Relaxed structures: P4/nmm PrSF(001) on Fd-3m Si(110)

4 cells of PrSF(001) on 3 of Si(110), with [110] along [001]; the film is strained by +2.5% and −3.3% in the plane and +0.6% along its normal. The learned potential PET-MAD placed the film on the substrate, for up to three pairs of terminations. DFT then relaxed up to 6 Å on each side of the interface, with the rest of the substrate held and the rest of the film rigid, and the same atoms of each slab alone.

The interface (24 F, 6 H, 24 Pr, 24 S and 72 Si atoms), relaxed in r2SCAN+rVV10:
150
Lattice="0 5.431 0 -11.5209 0 0 0 0 57.6" pbc="T T F"
H -11.513 2.223 6.988
H -7.673 2.223 6.988
H -3.832 2.223 6.988
H -9.589 4.58 6.988
H -5.749 4.58 6.988
H -1.909 4.58 6.988
Si -9.593 0.02 8.203
Si -5.753 0.02 8.203
Si -1.913 0.02 8.203
Si -11.513 1.355 8.204
Si -7.672 1.355 8.204
Si -3.832 1.355 8.204
Si -11.515 2.723 10.104
Si -7.675 2.723 10.104
Si -3.834 2.723 10.104
Si -9.594 4.077 10.102
Si -5.754 4.077 10.102
Si -1.914 4.077 10.102
Si -9.599 0.004 12.017
Si -5.758 0.004 12.017
Si -1.918 0.004 12.017
Si -11.517 1.359 12.016
Si -7.677 1.359 12.016
Si -3.836 1.359 12.016
Si -7.681 2.716 13.931
Si -3.84 2.716 13.931
Si 0 2.716 13.931
Si -9.601 4.073 13.931
Si -5.76 4.073 13.931
Si -1.92 4.073 13.931
Si -9.601 0 15.851
Si -5.76 0 15.851
Si -1.92 0 15.851
Si -7.681 1.358 15.851
Si -3.84 1.358 15.851
Si 0 1.358 15.851
Si -7.681 2.716 17.771
Si -3.84 2.716 17.771
Si 0 2.716 17.771
Si -9.601 4.073 17.771
Si -5.76 4.073 17.771
Si -1.92 4.073 17.771
Si -9.601 0 19.691
Si -5.76 0 19.691
Si -1.92 0 19.691
Si -7.681 1.358 19.691
Si -3.84 1.358 19.691
Si 0 1.358 19.691
Si -7.681 2.716 21.611
Si -3.84 2.716 21.611
Si 0 2.716 21.611
Si -9.601 4.073 21.611
Si -5.76 4.073 21.611
Si -1.92 4.073 21.611
Si -9.601 0 23.532
Si -5.76 0 23.532
Si -1.92 0 23.532
Si -7.681 1.358 23.532
Si -3.84 1.358 23.532
Si 0 1.358 23.532
Si -0.002 2.727 25.445
Si -7.685 2.707 25.473
Si -3.84 2.706 25.474
Si -5.762 4.048 25.451
Si -9.613 4.08 25.452
Si -1.913 4.08 25.452
Si -9.669 0.037 27.342
Si -1.859 0.037 27.342
Si -7.699 1.275 27.37
Si -3.829 1.275 27.37
Si -0.004 1.474 27.414
Si -5.764 5.366 27.404
Si -7.894 2.781 29.148
Si -3.635 2.781 29.148
Si -5.765 3.849 29.254
Si -9.656 4.267 29.319
Si -1.873 4.267 29.319
Si -0.004 2.77 29.393
S -8.412 2.029 31.232
S -3.119 2.03 31.232
S -5.766 4.823 31.255
S -0.006 4.899 31.823
Pr -8.712 4.795 32.254
Pr -2.821 4.795 32.253
Pr -5.766 2.11 32.384
Pr -0.006 2.131 32.375
F -7.158 0.729 33.827
F -4.376 0.729 33.827
F -7.182 3.467 33.841
F -4.351 3.467 33.842
F -9.928 0.827 33.889
F -1.606 0.827 33.889
F -9.972 3.411 33.883
F -1.561 3.411 33.883
Pr -0.007 4.838 35.386
Pr -8.622 2.111 35.517
Pr -2.912 2.11 35.517
Pr -5.767 4.826 35.492
S -5.767 2.112 36.33
S -0.007 2.112 36.33
S -8.647 4.827 36.33
S -2.887 4.827 36.33
S -8.646 2.111 38.397
S -2.886 2.111 38.397
S -5.766 4.827 38.397
S -0.005 4.827 38.397
Pr -5.768 2.11 39.263
Pr -0.007 2.11 39.263
Pr -8.648 4.826 39.263
Pr -2.887 4.826 39.263
F -7.208 0.753 40.849
F -1.447 0.753 40.849
F -10.088 3.469 40.849
F -4.328 3.469 40.849
F -10.088 0.754 40.85
F -4.328 0.754 40.85
F -7.208 3.469 40.85
F -1.447 3.469 40.85
Pr -8.647 2.112 42.436
Pr -2.887 2.112 42.436
Pr -5.767 4.827 42.436
Pr -0.007 4.827 42.436
S -5.767 2.112 43.302
S -0.007 2.112 43.302
S -8.647 4.827 43.302
S -2.887 4.827 43.302
S -8.646 2.111 45.369
S -2.886 2.111 45.369
S -5.766 4.827 45.369
S -0.005 4.827 45.369
Pr -5.768 2.109 46.257
Pr -0.008 2.109 46.257
Pr -8.649 4.824 46.257
Pr -2.888 4.824 46.257
F -7.205 0.75 47.887
F -1.444 0.75 47.887
F -10.083 0.752 47.887
F -4.323 0.752 47.887
F -10.085 3.465 47.887
F -7.203 3.467 47.887
F -4.324 3.465 47.887
F -1.443 3.467 47.887
Pr -8.644 2.108 49.532
Pr -2.884 2.108 49.532
Pr -5.764 4.823 49.532
Pr -0.004 4.823 49.532
S -5.763 2.111 50.483
S -0.003 2.111 50.483
S -8.644 4.827 50.483
S -2.883 4.827 50.483

The strained slab of P4/nmm PrSF(001) alone (24 F, 24 Pr and 24 S atoms), relaxed in r2SCAN+rVV10:
72
Lattice="0 5.431 0 -11.5209 0 0 0 0 33.6" pbc="T T F"
S -8.652 2.11 7.282
S -2.892 2.11 7.282
S -5.772 4.825 7.282
S -0.011 4.825 7.282
Pr -5.772 2.11 8.234
Pr -0.011 2.11 8.234
Pr -8.652 4.825 8.234
Pr -2.892 4.825 8.234
F -10.092 0.752 9.826
F -7.212 0.751 9.826
F -4.331 0.752 9.826
F -1.451 0.751 9.826
F -10.092 3.467 9.826
F -7.212 3.468 9.826
F -4.331 3.467 9.826
F -1.451 3.468 9.826
Pr -8.651 2.11 11.41
Pr -2.891 2.11 11.41
Pr -5.771 4.825 11.41
Pr -0.011 4.825 11.41
S -5.771 2.11 12.28
S -0.011 2.11 12.28
S -8.652 4.825 12.28
S -2.891 4.825 12.28
S -8.65 2.109 14.347
S -2.89 2.109 14.347
S -5.77 4.825 14.347
S -0.01 4.825 14.347
Pr -5.772 2.108 15.213
Pr -0.011 2.108 15.213
Pr -8.652 4.824 15.213
Pr -2.892 4.824 15.213
F -10.092 0.752 16.801
F -7.212 0.751 16.799
F -4.332 0.752 16.801
F -1.452 0.751 16.799
F -10.092 3.466 16.799
F -7.212 3.467 16.801
F -4.332 3.466 16.799
F -1.452 3.467 16.801
Pr -8.651 2.11 18.387
Pr -2.891 2.11 18.387
Pr -5.771 4.825 18.387
Pr -0.011 4.825 18.387
S -5.771 2.11 19.253
S -0.011 2.11 19.253
S -8.652 4.825 19.253
S -2.891 4.825 19.253
S -8.65 2.109 21.32
S -2.89 2.109 21.32
S -5.77 4.825 21.32
S -0.01 4.825 21.32
Pr -5.773 2.107 22.207
Pr -0.012 2.107 22.207
Pr -8.653 4.822 22.207
Pr -2.892 4.822 22.207
F -10.088 0.75 23.838
F -7.209 0.748 23.837
F -4.327 0.75 23.838
F -1.448 0.748 23.837
F -10.089 3.463 23.837
F -7.207 3.465 23.838
F -4.329 3.463 23.837
F -1.447 3.465 23.838
Pr -8.648 2.106 25.483
Pr -2.888 2.106 25.483
Pr -5.768 4.821 25.483
Pr -0.008 4.821 25.483
S -5.768 2.109 26.433
S -0.007 2.109 26.433
S -8.648 4.825 26.433
S -2.887 4.825 26.433
